Relaxed surfaces of Ni3Te4 (P-3m1)

Miller indices refer to the conventional cell with roughly a = 3.9 Å, c = 10.7 Å. A slab's termination, or an adsorbate's site, needn't be the most stable one. Unless it was free, the lattice is the bulk crystal's, which may come from another functional.

A (0001) slab (6 Ni and 8 Te atoms), relaxed in r2SCAN:
14
Lattice="3.9227 0 0 -1.9614 3.3972 0 0 0 33.0999" pbc="T T F"
Te 0 2.265 7.139
Ni 0 0 8.414
Te 1.961 1.132 9.769
Ni 0 0 11.114
Te 0 2.265 12.467
Ni 0 0 13.831
Te 1.961 1.132 15.102
Te 0 2.265 17.998
Ni 0 0 19.268
Te 1.961 1.132 20.634
Ni 0 0 21.987
Te 0 2.265 23.331
Ni 0 0 24.685
Te 1.961 1.132 25.959

A (0001) slab with O added as an adsorbate (18 Ni, 1 O and 24 Te atoms, net moment 0.3 μB), relaxed in r2SCAN with the first 21 atoms held:
43
Lattice="0 6.7943 0 -5.8841 3.3972 0 0 0 33.0999" pbc="T T F"
Te -3.923 2.265 5.889
Te 0 2.265 5.889
Te -1.961 5.662 5.889
Ni 0 0 7.164
Ni -1.961 3.397 7.164
Ni -3.923 6.794 7.164
Te -1.961 1.132 8.519
Te -3.923 4.53 8.519
Te 0 4.53 8.519
Ni 0 0 9.864
Ni -1.961 3.397 9.864
Ni -3.923 6.794 9.864
Te -3.923 2.265 11.217
Te 0 2.265 11.217
Te -1.961 5.662 11.217
Ni 0 0 12.581
Ni -1.961 3.397 12.581
Ni -3.923 6.794 12.581
Te -1.961 1.132 13.852
Te -3.923 4.53 13.852
Te 0 4.53 13.852
Te 0 2.247 16.715
Te -1.961 5.628 16.715
Te -3.923 9.025 16.715
Ni -1.964 3.372 17.993
Ni -3.92 6.769 17.993
Ni 0 6.771 17.97
Te -3.932 4.498 19.321
Te -1.952 7.895 19.321
Te 0 4.522 19.357
Ni -2.001 3.385 20.694
Ni -3.883 6.782 20.694
Ni 0 6.778 20.708
Te 0 2.263 21.97
Te -1.93 5.642 22.086
Te -3.954 9.039 22.086
Ni -1.94 3.384 23.372
Ni -3.944 6.781 23.372
Ni 0 0.175 23.5
Te -3.801 4.597 24.693
Te -2.083 7.994 24.693
Te 0 3.915 24.933
O 0 5.809 25.018

A (0001) slab (18 Ni and 24 Te atoms, net moment 0.2 μB), relaxed in r2SCAN with the first 21 atoms held:
42
Lattice="0 6.7943 0 -5.8841 3.3972 0 0 0 33.0999" pbc="T T F"
Te -3.923 2.265 5.889
Te 0 2.265 5.889
Te -1.961 5.662 5.889
Ni 0 0 7.164
Ni -1.961 3.397 7.164
Ni -3.923 6.794 7.164
Te -1.961 1.132 8.519
Te -3.923 4.53 8.519
Te 0 4.53 8.519
Ni 0 0 9.864
Ni -1.961 3.397 9.864
Ni -3.923 6.794 9.864
Te -3.923 2.265 11.217
Te 0 2.265 11.217
Te -1.961 5.662 11.217
Ni 0 0 12.581
Ni -1.961 3.397 12.581
Ni -3.923 6.794 12.581
Te -1.961 1.132 13.852
Te -3.923 4.53 13.852
Te 0 4.53 13.852
Te -3.923 2.266 16.716
Te 0 2.266 16.716
Te -1.961 5.663 16.716
Ni 0 0.001 17.987
Ni -1.961 3.398 17.987
Ni -3.923 6.795 17.987
Te -1.961 1.133 19.34
Te -3.923 4.53 19.34
Te 0 4.53 19.34
Ni 0 0 20.697
Ni -1.961 3.397 20.697
Ni -3.923 6.795 20.697
Te -3.923 2.265 22.051
Te 0 2.265 22.052
Te -1.961 5.662 22.051
Ni 0 0 23.389
Ni -1.961 3.397 23.389
Ni -3.923 6.794 23.389
Te -1.962 1.132 24.661
Te -3.923 4.529 24.661
Te 0 4.53 24.66

A (0001) slab with O2H added as an adsorbate (1 H, 18 Ni, 2 O and 24 Te atoms, net moment 0.8 μB), relaxed in r2SCAN with the first 21 atoms held:
45
Lattice="0 6.7943 0 -5.8841 3.3972 0 0 0 33.0999" pbc="T T F"
Te -3.923 2.265 5.889
Te 0 2.265 5.889
Te -1.961 5.662 5.889
Ni 0 0 7.164
Ni -1.961 3.397 7.164
Ni -3.923 6.794 7.164
Te -1.961 1.132 8.519
Te -3.923 4.53 8.519
Te 0 4.53 8.519
Ni 0 0 9.864
Ni -1.961 3.397 9.864
Ni -3.923 6.794 9.864
Te -3.923 2.265 11.217
Te 0 2.265 11.217
Te -1.961 5.662 11.217
Ni 0 0 12.581
Ni -1.961 3.397 12.581
Ni -3.923 6.794 12.581
Te -1.961 1.132 13.852
Te -3.923 4.53 13.852
Te 0 4.53 13.852
Te -0.023 2.265 16.704
Te -1.982 5.655 16.698
Te -3.951 9.051 16.705
Ni -1.99 3.387 17.977
Ni -3.936 6.784 17.966
Ni -0.024 6.796 17.973
Te -3.957 4.52 19.314
Te -0.027 4.526 19.329
Te -1.989 7.934 19.32
Ni -3.962 6.793 20.638
Ni -1.987 3.385 20.698
Ni -0.012 6.791 20.686
Te -1.98 5.654 21.958
Te -0.044 2.301 22.1
Te -4.005 9.056 22.113
Ni -3.903 6.757 23.254
Ni -2.044 3.462 23.416
Ni -0.116 6.812 23.395
Te -4.037 4.607 24.627
Te -2.094 7.951 24.625
Te -0.226 4.643 24.77
O -1.519 5.137 26.337
H -1.1 6.776 27.173
O -0.788 5.871 27.337
